Relaxed structures: Ni3Sn4 with Fe on 3 of 9 Ni sites and In on 5 of 12 Sn sites

The cell and atoms relaxed within their starting symmetry. The learned potential PET-MAD chose the sites of any additives.

The crystal (Fe3In5Ni6Sn7), relaxed in r2SCAN:
21
Lattice="6.7151 -0.1269 -0.1057 1.5159 6.8774 -0.0285 2.3676 1.7124 8.211" pbc="T T T"
Ni 8.207 6.664 -0.119
Ni 0.812 2.428 0.72
In 5.272 3.931 0.786
Sn 2.31 0.324 1.14
Sn 1.662 4.796 1.622
In 5.445 1.069 1.802
Ni 3.205 2.724 1.911
Ni 3.998 5.129 2.697
In 7.858 2.189 3.404
Ni 4.956 7.501 3.476
Sn 6.383 5.321 3.689
Sn 4.164 3.077 4.312
Sn 2.858 6.339 4.573
Fe 7.294 7.768 4.655
Ni 6.554 3.34 5.375
Fe 7.516 5.824 6.113
In 5.157 7.398 6.253
Sn 8.945 3.505 6.447
Sn 6.653 1.46 7.173
Fe 9.65 6.077 7.244
In 5.318 4.517 7.361
